Relaxed structures from a DFT study of an N dangling bond (backed by two Si) near the interface of nitrided SiO2 on Si(110)

They can include metastable forms and reference structures, such as a clean host or a free molecule. Learned potentials proposed many of the starting structures, and made any amorphous part.

A reaction's end (H4N8O68Si155), relaxed in HSE06:
235
Lattice="10.8886 0 0 0 11.5491 0 -0.726 -0.4287 31.4864" pbc="T T T"
Si 1.331 7.776 0.55
Si 2.539 5.649 0.698
Si 7.74 1.767 0.878
Si 6.682 7.492 0.943
Si 2.816 9.534 0.898
Si 6.541 11.328 0.941
Si 7.968 5.514 0.95
Si 1.258 11.351 0.999
Si 2.358 1.894 1.079
Si 1.083 3.864 1.097
Si 7.969 9.449 1.054
Si 6.506 3.7 1.177
Si 10.787 7.616 2.612
Si 9.32 1.778 2.703
Si 3.832 5.714 2.744
Si 9.356 5.716 2.827
Si 10.605 3.75 2.938
Si 5.305 7.538 2.859
Si 3.966 9.474 2.909
Si 9.368 9.495 2.918
Si 5.22 11.427 2.883
Si 10.733 11.419 2.889
Si 3.797 1.775 2.951
Si 5.106 3.741 2.993
Si 7.979 1.808 4.677
Si 2.49 5.672 4.689
Si 1.139 7.589 4.657
Si 1.151 3.727 4.793
Si 6.616 3.746 4.784
Si 7.98 5.683 4.755
Si 6.616 7.577 4.795
Si 2.514 9.49 4.758
Si 7.976 9.498 4.81
Si 1.157 11.422 4.827
Si 6.628 11.438 4.763
Si 2.494 1.795 4.871
Si 9.321 1.812 6.636
Si 3.872 5.657 6.623
Si 10.681 7.587 6.623
Si 3.901 1.81 6.74
Si 5.256 3.742 6.699
Si 10.683 3.735 6.7
Si 9.329 5.66 6.683
Si 5.233 7.581 6.687
Si 3.88 9.507 6.678
Si 9.318 9.503 6.729
Si 5.253 11.428 6.689
Si 10.67 11.427 6.719
Si 1.159 -0.113 8.622
Si 2.527 1.808 8.648
Si 7.96 1.808 8.572
Si 1.165 3.731 8.604
Si 6.608 3.74 8.612
Si 2.518 5.66 8.557
Si 7.968 5.664 8.609
Si 1.157 7.585 8.558
Si 6.596 7.579 8.608
Si 2.515 9.511 8.594
Si 7.956 9.503 8.642
Si 6.601 11.43 8.623
Si -0.202 -0.116 10.537
Si 9.329 1.806 10.495
Si -0.198 3.732 10.512
Si 5.236 3.739 10.516
Si 3.872 5.661 10.485
Si 9.332 5.662 10.532
Si -0.196 7.588 10.505
Si 5.23 7.586 10.515
Si 3.872 9.509 10.518
Si 5.238 -0.12 10.555
Si 3.885 1.808 10.567
Si 9.327 9.508 10.555
Si 7.955 1.8 12.409
Si 1.161 3.726 12.427
Si 6.608 3.729 12.416
Si 2.514 5.664 12.407
Si 7.955 5.669 12.449
Si 1.155 7.591 12.44
Si 6.599 7.594 12.426
Si 2.523 9.515 12.445
Si 1.16 -0.115 12.456
Si 6.601 -0.117 12.485
Si 2.528 1.798 12.493
Si 7.965 9.51 12.482
Si 9.287 1.781 14.338
Si -0.271 3.72 14.284
Si 5.226 3.714 14.307
Si 3.918 5.662 14.292
Si 5.256 7.608 14.347
Si 3.911 9.542 14.35
Si -0.215 -0.115 14.361
Si 3.884 1.781 14.433
Si 9.31 5.667 14.379
Si -0.21 7.593 14.373
Si 9.328 9.519 14.411
Si 5.293 -0.119 14.462
Si 1.114 3.736 16.139
Si 2.493 5.626 16.135
Si 6.585 3.699 16.195
Si 1.272 7.613 16.203
Si 6.684 7.636 16.221
Si 2.541 9.573 16.243
Si 1.077 -0.128 16.32
Si 2.418 1.813 16.299
Si 7.944 1.794 16.277
Si 7.913 5.647 16.29
Si 8.073 9.521 16.412
Si 6.612 -0.163 16.467
Si 3.922 5.641 17.949
Si 5.211 7.569 17.993
Si 5.219 3.714 18.076
Si -0.168 3.782 18.064
Si 9.434 5.715 18.065
Si 0.006 7.512 18.137
Si 3.737 1.784 18.231
Si 9.318 1.881 18.17
Si 3.785 9.389 18.227
Si -0.264 -0.056 18.3
Si 5.075 -0.095 18.337
Si 9.483 9.388 18.367
O 0.92 3.977 19.299
O 6.316 4.013 19.302
H 8.453 1.948 19.38
O 3.198 5.829 19.415
O 2.747 8.912 19.43
O 5.919 7.474 19.468
O 0.7 0.258 19.594
O 9.066 5.941 19.681
O 8.623 9.044 19.735
N 0.652 7.1 19.75
O 5.609 0.402 19.867
N 3.147 1.416 19.887
Si 1.852 8.078 20.52
Si 1.647 1.058 20.622
Si 10.278 6.35 20.718
Si 4.601 1.292 20.829
Si 1.034 3.924 20.92
Si 5.983 4.042 20.895
Si 3.437 5.689 21.012
Si 5.905 7.141 21.042
O 4.937 2.848 21.102
O 0.892 2.352 21.273
N 5.179 5.552 21.31
Si 8.534 8.472 21.256
O 2.495 4.439 21.433
O 1.106 9.241 21.375
O 7.417 7.331 21.496
N -0.236 4.897 21.59
O 7.314 3.565 21.698
N 2.826 7.172 21.672
O 9.826 7.583 21.678
O 1.986 0.116 21.877
O 5.143 8.299 21.884
O 8.283 9.777 22.15
O 4.66 0.668 22.311
O 8.236 0.919 22.32
Si 1.705 10.223 22.502
Si 7.795 2.435 22.783
Si 3.802 8.132 22.768
O 3.078 9.548 23.029
Si 8.04 11.035 23.11
Si 9.995 4.52 23.154
O 9.163 3.117 23.346
O 8.97 5.67 23.642
Si 5.508 0.762 23.686
O 6.475 2.109 23.728
O 0.672 10.414 23.693
O 6.535 11.053 23.717
O 0.457 4.481 24.058
O 4.22 7.579 24.235
O 9.058 10.856 24.341
O 6.733 6.839 24.527
O 4.421 0.669 24.892
Si -0.344 10.607 24.901
Si 8.144 6.153 24.953
Si 5.312 6.99 25.282
Si 0.906 5.168 25.44
O 0.774 6.801 25.423
O 4.779 5.543 25.702
O 9.031 7.281 25.689
O 0.04 0.382 25.753
O 2.371 4.616 25.849
H 7.865 5.015 25.837
O -0.224 9.286 25.833
Si -0.385 7.71 26.16
Si 4.141 -0.065 26.31
O 4.997 10.139 26.328
O -0.252 4.722 26.482
Si 3.805 4.695 26.632
O 5.531 7.748 26.708
O 2.622 11.041 26.718
O 4.648 3.324 26.856
Si -0.437 0.775 27.245
O 8.969 0.128 27.398
Si 5.619 9.175 27.449
O 4.698 0.847 27.507
O -0.458 2.353 27.506
O 7.142 9.654 27.691
O -0.289 7.463 27.756
Si -0.203 3.903 27.855
Si 4.841 2.319 28.111
O 3.537 5.333 28.099
Si 1.903 10.716 28.149
O 0.621 0.127 28.292
O 1.489 9.176 28.413
Si 8.201 10.65 28.379
O 1.245 4.145 28.506
O 9.584 4.516 28.867
O 4.795 9.201 28.872
O 6.199 2.286 28.99
Si 0.68 7.876 28.977
O 3.64 2.726 29.093
Si 2.293 5.205 29.138
O 9.339 9.727 29.051
O 1.726 6.697 29.269
O 2.962 11.036 29.349
O 7.44 -0.003 29.485
O 8.593 2.385 29.829
Si 7.248 1.524 29.992
Si 3.992 9.988 30.059
Si 9.121 3.843 30.259
H 2.716 0.983 30.527
N -0.111 8.025 30.517
Si 3.433 3.112 30.646
Si 9.671 9.34 30.577
N 2.636 4.649 30.725
O 8.064 4.801 31.018
O 4.98 10.851 30.995
O 3.111 9.053 31.057
N 2.636 1.733 31.206
O -0.505 3.547 31.194
H 5.086 7.109 31.22
O 4.876 3.365 31.303
O 8.284 8.936 31.271
O -0.561 10.657 31.268

A reaction's end (H4N8O68Si155), relaxed in HSE06:
235
Lattice="10.8886 0 0 0 11.5491 0 -0.726 -0.4287 31.4864" pbc="T T T"
Si 1.327 7.742 0.528
Si 2.605 5.657 0.655
Si 7.731 1.772 0.858
Si 6.681 7.498 0.944
Si 2.842 9.465 0.883
Si 6.549 11.325 0.934
Si 7.975 5.532 0.959
Si 1.281 11.251 0.973
Si 2.629 1.622 1.075
Si 6.513 3.72 1.123
Si 0.981 4.042 1.113
Si 7.975 9.45 1.053
H 1.324 2.537 1.456
Si 10.799 7.633 2.614
Si 9.321 1.792 2.675
Si 3.836 5.688 2.741
Si 5.111 3.713 2.946
Si 9.321 5.778 2.857
Si 5.313 7.513 2.864
Si 3.974 9.443 2.909
Si 9.381 9.515 2.912
Si 5.267 11.373 2.907
Si 10.757 11.438 2.868
Si 3.864 1.712 3.042
Si 10.54 3.811 2.973
Si 7.991 1.807 4.665
Si 2.493 5.669 4.686
Si 1.145 7.587 4.659
Si 1.153 3.727 4.784
Si 6.612 3.74 4.755
Si 7.96 5.69 4.781
Si 6.611 7.583 4.808
Si 2.521 9.485 4.757
Si 8.001 9.485 4.817
Si 1.157 11.411 4.823
Si 6.661 11.42 4.782
Si 2.488 1.781 4.898
Si 9.325 1.808 6.63
Si 3.878 5.654 6.62
Si 10.69 7.577 6.627
Si 5.262 3.738 6.684
Si 10.689 3.729 6.698
Si 9.333 5.653 6.689
Si 5.228 7.585 6.695
Si 3.88 9.511 6.682
Si 9.329 9.491 6.739
Si 5.26 11.428 6.692
Si 10.671 11.42 6.716
Si 3.903 1.81 6.757
Si 1.161 -0.115 8.623
Si 7.964 1.805 8.568
Si 1.169 3.728 8.604
Si 6.61 3.736 8.603
Si 2.525 5.654 8.556
Si 7.971 5.66 8.613
Si 1.165 7.578 8.561
Si 6.598 7.575 8.611
Si 2.516 9.51 8.597
Si 7.958 9.498 8.645
Si 6.605 11.427 8.627
Si 2.53 1.804 8.661
Si -0.201 -0.119 10.536
Si 9.33 1.804 10.494
Si -0.196 3.729 10.512
Si 5.241 3.734 10.512
Si 3.876 5.655 10.486
Si 9.334 5.659 10.536
Si -0.193 7.584 10.505
Si 5.232 7.582 10.518
Si 3.874 9.506 10.519
Si 5.241 -0.124 10.559
Si 3.889 1.804 10.577
Si 9.329 9.505 10.558
Si 7.956 1.797 12.408
Si 1.162 3.723 12.428
Si 6.61 3.726 12.415
Si 2.516 5.66 12.407
Si 1.157 7.587 12.441
Si 6.6 7.591 12.429
Si 2.524 9.512 12.446
Si 1.161 -0.117 12.456
Si 6.604 -0.121 12.488
Si 2.529 1.795 12.499
Si 7.956 5.666 12.452
Si 7.967 9.506 12.485
Si 9.287 1.778 14.339
Si -0.271 3.718 14.285
Si 5.227 3.712 14.306
Si 3.918 5.659 14.293
Si 5.256 7.606 14.348
Si -0.215 -0.117 14.361
Si 3.885 1.778 14.438
Si 9.31 5.665 14.382
Si -0.209 7.59 14.375
Si 3.911 9.539 14.351
Si 9.329 9.516 14.413
Si 5.294 -0.121 14.464
Si 1.113 3.734 16.139
Si 2.492 5.624 16.135
Si 6.584 3.697 16.196
Si 1.272 7.611 16.205
Si 6.682 7.634 16.223
Si 2.54 9.572 16.244
Si 1.076 -0.13 16.32
Si 2.416 1.812 16.301
Si 7.943 1.792 16.277
Si 7.912 5.645 16.29
Si 8.072 9.519 16.414
Si 6.612 -0.165 16.468
Si 3.921 5.639 17.95
Si 5.208 7.568 17.995
Si 5.218 3.713 18.078
Si -0.17 3.781 18.064
Si 9.433 5.714 18.065
Si 0.004 7.511 18.139
Si 3.736 1.784 18.232
Si 9.317 1.88 18.171
Si 3.783 9.388 18.229
Si -0.266 -0.057 18.3
Si 5.073 -0.096 18.337
Si 9.481 9.387 18.37
O 0.92 3.976 19.297
O 6.314 4.013 19.303
H 8.45 1.946 19.38
O 3.195 5.828 19.414
O 2.741 8.912 19.43
O 5.917 7.473 19.469
O 0.699 0.257 19.591
O 9.062 5.942 19.68
O 8.621 9.044 19.737
N 0.648 7.099 19.751
O 5.608 0.403 19.866
N 3.146 1.415 19.885
Si 1.848 8.079 20.522
Si 1.645 1.057 20.621
Si 10.274 6.348 20.719
Si 4.599 1.29 20.829
Si 1.03 3.923 20.919
Si 5.978 4.041 20.897
Si 3.433 5.689 21.012
Si 5.901 7.141 21.043
O 4.931 2.848 21.099
O 0.889 2.35 21.27
N 5.175 5.553 21.31
Si 8.531 8.472 21.259
O 2.491 4.439 21.433
O 1.101 9.242 21.377
O 7.414 7.331 21.495
N -0.242 4.893 21.586
O 7.307 3.563 21.701
N 2.821 7.172 21.672
O 9.822 7.582 21.678
O 1.987 0.115 21.873
O 5.137 8.3 21.882
O 8.28 9.777 22.152
O 4.658 0.665 22.309
O 8.227 0.917 22.318
Si 1.701 10.225 22.503
Si 7.787 2.432 22.786
Si 3.797 8.132 22.769
O 3.072 9.548 23.03
Si 8.034 11.034 23.113
Si 9.987 4.516 23.151
O 9.157 3.113 23.345
O 8.961 5.667 23.631
Si 5.5 0.758 23.69
O 6.467 2.105 23.73
O 0.667 10.426 23.691
O 6.529 11.05 23.719
O 0.45 4.48 24.053
O 4.215 7.577 24.233
O 9.054 10.861 24.342
O 6.733 6.851 24.512
O 4.407 0.66 24.887
Si 8.14 6.161 24.941
Si -0.347 10.617 24.902
Si 5.313 6.989 25.274
Si 0.908 5.174 25.43
O 0.772 6.807 25.405
O 4.796 5.531 25.678
O 9.031 7.29 25.668
O 0.032 0.395 25.752
O 2.376 4.624 25.825
H 7.86 5.028 25.832
O -0.225 9.292 25.828
Si -0.386 7.715 26.145
Si 4.114 -0.07 26.307
O 4.971 10.134 26.328
O -0.241 4.73 26.481
Si 3.812 4.692 26.608
O 5.532 7.747 26.7
O 2.594 11.038 26.707
O 4.631 3.311 26.84
Si -0.436 0.785 27.249
O 8.97 0.134 27.401
Si 5.611 9.176 27.443
O 4.659 0.845 27.503
O -0.457 2.365 27.511
O -0.296 7.456 27.74
O 7.136 9.668 27.666
Si -0.186 3.913 27.855
Si 4.808 2.316 28.11
O 3.551 5.356 28.063
Si 1.898 10.729 28.158
O 0.612 0.137 28.298
O 1.457 9.191 28.409
Si 8.199 10.647 28.369
O 1.258 4.163 28.51
O 9.599 4.529 28.869
O 4.811 9.196 28.876
O 6.191 2.258 28.953
Si 0.677 7.874 28.955
O 9.325 9.704 29.038
O 3.638 2.76 29.102
Si 2.323 5.226 29.115
O 1.742 6.714 29.236
O 2.967 11.022 29.336
O 7.454 -0.011 29.49
O 8.566 2.406 29.819
Si 7.231 1.52 29.97
Si 3.99 9.994 30.049
Si 9.105 3.854 30.243
N -0.117 7.994 30.503
Si 9.664 9.308 30.558
Si 3.488 3.145 30.67
N 2.698 4.712 30.7
O 8.097 4.832 31.038
O 3.126 9.031 31.046
O 4.986 10.831 31.001
O -0.518 3.522 31.189
O 4.993 3.479 31.197
H 5.083 7.119 31.225
O 8.284 8.91 31.27
O -0.553 10.618 31.253
N 2.73 1.946 31.434
